Relaxed structures from a DFT study of Mo (Im-3m); in tension along [210]

They can include metastable forms, forms that only their symmetry keeps from distorting, and reference structures, such as a clean host or a free molecule. Many lattices were held, and may come from another functional.

The crystal (Mo), relaxed in r2SCAN with its tensile strain held at 1% and its other strains free:
{"group": "C2/m", "cell": {"a": 4.441, "b": 3.145, "c": 3.151, "beta": 134.46}, "sites": [["Mo", "2a", 0, 0, 0]]}

The crystal (Mo), relaxed in r2SCAN with its tensile strain held at 2.5% and its other strains free:
{"group": "C2/m", "cell": {"a": 4.421, "b": 3.137, "c": 3.152, "beta": 133.65}, "sites": [["Mo", "2a", 0, 0, 0]]}

The crystal (Mo), relaxed in r2SCAN with its tensile strain held at 5% and its other strains free:
{"group": "C2/m", "cell": {"a": 4.39, "b": 3.125, "c": 3.153, "beta": 132.31}, "sites": [["Mo", "2a", 0, 0, 0]]}

The crystal (Mo), relaxed in r2SCAN with its tensile strain held at 7.5% and its other strains free:
{"group": "C2/m", "cell": {"a": 4.362, "b": 3.114, "c": 3.154, "beta": 130.97}, "sites": [["Mo", "2a", 0, 0, 0]]}

The crystal (Mo), relaxed in r2SCAN with its tensile strain held at 10% and its other strains free:
{"group": "C2/m", "cell": {"a": 4.337, "b": 3.103, "c": 3.152, "beta": 129.6}, "sites": [["Mo", "2a", 0, 0, 0]]}

The crystal (Mo), relaxed in r2SCAN with its tensile strain held at 12.5% and its other strains free:
{"group": "C2/m", "cell": {"a": 4.316, "b": 3.087, "c": 3.144, "beta": 128.16}, "sites": [["Mo", "2a", 0, 0, 0]]}

The crystal (Mo), relaxed in r2SCAN with its tensile strain held at 15% and its other strains free:
{"group": "C2/m", "cell": {"a": 4.308, "b": 3.066, "c": 3.119, "beta": 126.6}, "sites": [["Mo", "2a", 0, 0, 0]]}

The crystal (Mo), relaxed in r2SCAN with its tensile strain held at 17.5% and its other strains free:
{"group": "C2/m", "cell": {"a": 4.307, "b": 3.047, "c": 3.072, "beta": 124.78}, "sites": [["Mo", "2a", 0, 0, 0]]}

The crystal (Mo), relaxed in r2SCAN with its tensile strain held at 13.35% and its other strains free:
{"group": "C2/m", "cell": {"a": 4.311, "b": 3.08, "c": 3.136, "beta": 127.63}, "sites": [["Mo", "2a", 0, 0, 0]]}

The crystal (Mo), relaxed in PBEsol with its tensile strain held at 1% and its other strains free:
{"group": "C2/m", "cell": {"a": 4.413, "b": 3.124, "c": 3.131, "beta": 134.46}, "sites": [["Mo", "2a", 0, 0, 0]]}

The crystal (Mo), relaxed in PBEsol with its tensile strain held at 2.5% and its other strains free:
{"group": "C2/m", "cell": {"a": 4.393, "b": 3.115, "c": 3.131, "beta": 133.66}, "sites": [["Mo", "2a", 0, 0, 0]]}

The crystal (Mo), relaxed in PBEsol with its tensile strain held at 5% and its other strains free:
{"group": "C2/m", "cell": {"a": 4.362, "b": 3.103, "c": 3.132, "beta": 132.32}, "sites": [["Mo", "2a", 0, 0, 0]]}

The crystal (Mo), relaxed in PBEsol with its tensile strain held at 7.5% and its other strains free:
{"group": "C2/m", "cell": {"a": 4.335, "b": 3.09, "c": 3.132, "beta": 130.97}, "sites": [["Mo", "2a", 0, 0, 0]]}

The crystal (Mo), relaxed in PBEsol with its tensile strain held at 10% and its other strains free:
{"group": "C2/m", "cell": {"a": 4.312, "b": 3.076, "c": 3.129, "beta": 129.6}, "sites": [["Mo", "2a", 0, 0, 0]]}

The crystal (Mo), relaxed in PBEsol with its tensile strain held at 15% and its other strains free:
{"group": "C2/m", "cell": {"a": 4.291, "b": 3.037, "c": 3.087, "beta": 126.53}, "sites": [["Mo", "2a", 0, 0, 0]]}

The crystal (Mo), relaxed in PBEsol with its tensile strain held at 12.5% and its other strains free:
{"group": "C2/m", "cell": {"a": 4.296, "b": 3.058, "c": 3.116, "beta": 128.14}, "sites": [["Mo", "2a", 0, 0, 0]]}

The crystal (Mo), relaxed in PBEsol with its tensile strain held at 11.25% and its other strains free:
{"group": "C2/m", "cell": {"a": 4.303, "b": 3.068, "c": 3.125, "beta": 128.89}, "sites": [["Mo", "2a", 0, 0, 0]]}

The crystal (Mo), relaxed in RPBE with its tensile strain held at 1% and its other strains free:
{"group": "C2/m", "cell": {"a": 4.476, "b": 3.169, "c": 3.176, "beta": 134.46}, "sites": [["Mo", "2a", 0, 0, 0]]}

The crystal (Mo), relaxed in RPBE with its tensile strain held at 2.5% and its other strains free:
{"group": "C2/m", "cell": {"a": 4.456, "b": 3.161, "c": 3.176, "beta": 133.66}, "sites": [["Mo", "2a", 0, 0, 0]]}

The crystal (Mo), relaxed in RPBE with its tensile strain held at 5% and its other strains free:
{"group": "C2/m", "cell": {"a": 4.426, "b": 3.148, "c": 3.177, "beta": 132.33}, "sites": [["Mo", "2a", 0, 0, 0]]}

The crystal (Mo), relaxed in RPBE with its tensile strain held at 7.5% and its other strains free:
{"group": "C2/m", "cell": {"a": 4.399, "b": 3.136, "c": 3.178, "beta": 130.99}, "sites": [["Mo", "2a", 0, 0, 0]]}

The crystal (Mo), relaxed in RPBE with its tensile strain held at 10% and its other strains free:
{"group": "C2/m", "cell": {"a": 4.377, "b": 3.122, "c": 3.175, "beta": 129.62}, "sites": [["Mo", "2a", 0, 0, 0]]}

The crystal (Mo), relaxed in RPBE with its tensile strain held at 15% and its other strains free:
{"group": "C2/m", "cell": {"a": 4.354, "b": 3.083, "c": 3.136, "beta": 126.59}, "sites": [["Mo", "2a", 0, 0, 0]]}

The crystal (Mo), relaxed in RPBE with its tensile strain held at 12.5% and its other strains free:
{"group": "C2/m", "cell": {"a": 4.359, "b": 3.105, "c": 3.164, "beta": 128.17}, "sites": [["Mo", "2a", 0, 0, 0]]}

The crystal (Mo), relaxed in RPBE with its tensile strain held at 11.25% and its other strains free:
{"group": "C2/m", "cell": {"a": 4.367, "b": 3.114, "c": 3.172, "beta": 128.92}, "sites": [["Mo", "2a", 0, 0, 0]]}
